Orthorhombic Cs3TaSe2Po2 from first principles

Cs3TaSe2Po2 was derived from Rb3TaSe2Po2 (Fmm2; itself a constructed crystal) by replacing Rb by Cs.

How was it computed?
Our DFT code relaxed the cell in PBEsol, with our DFT code's soft PAW datasets, plane waves to 600 eV, Gaussian smearing of 0.02 eV. That geometry also served for the hybrid HSE06 (VASP) and PBEsol+SOC (VASP).

Computing times, on virtual CPUs of a shared AMD EPYC server
Method | k-points | One run
PBEsol (our DFT code) | 4×4×4 | 76 s on 1 CPU
PBEsol+SOC (VASP) | 4×4×4 | not given
r2SCAN (our DFT code) | 4×4×4 | 78 s on 1 CPU
mTASK (VASP) | 4×4×4 | not given
HISS (our DFT code) | 3×3×3 | 1.9 min on 4 CPUs
HSE06 (VASP) | 3×3×3 | not given
One run is the wall time to compute the 8-atom cell from scratch, at fixed geometry with those k-points, plus any analysis of its bands, orbitals and charges, which differs between methods.

Spin-orbit coupling splits the 6p bands of Po by 2 eV or more, so the gaps, masses and densities of states of a method without it are rough.

Where are the atoms?
data_Cs3TaSe2Po2
_symmetry_space_group_name_H-M 'Fmm2'
_symmetry_Int_Tables_number 42
_cell_length_a 11.757
_cell_length_b 13.273
_cell_length_c 9.16
_cell_angle_alpha 90
_cell_angle_beta 90
_cell_angle_gamma 90
loop_
_atom_site_label
_atom_site_fract_x
_atom_site_fract_y
_atom_site_fract_z
Se1 0.3364 0 0.1699
Cs1 0 0 0.9971
Cs2 0.25 0.25 0.1019
Ta1 0 0 0.5185
Po1 0 0.1703 0.3532

What does the calculation predict?
Property | Method and value
Band gap (eV) | PBEsol gives 1.64, HSE06 gives 2.35, PBEsol+SOC gives 1.30
Formation energy (eV/atom) | PBEsol gives −0.834
Volume per atom (Å³) | PBEsol gives 44.67
Mean static permittivity | PBEsol gives 8.0

In PBEsol the gap is direct; the valence edge is mainly Po p; the conduction edge is mainly Ta d. The machine-learned potential PET-MAD-S 1.6 disagrees on the formation energy, giving −1.091 eV/atom. r2SCAN in our DFT code disagrees on the formation energy, giving −1.085 eV/atom.

What is known of its stability?
At 0 K, PBEsol finds almost no stiffness against one strain, though r2SCAN in our DFT code finds no imaginary vibration at the zone centre.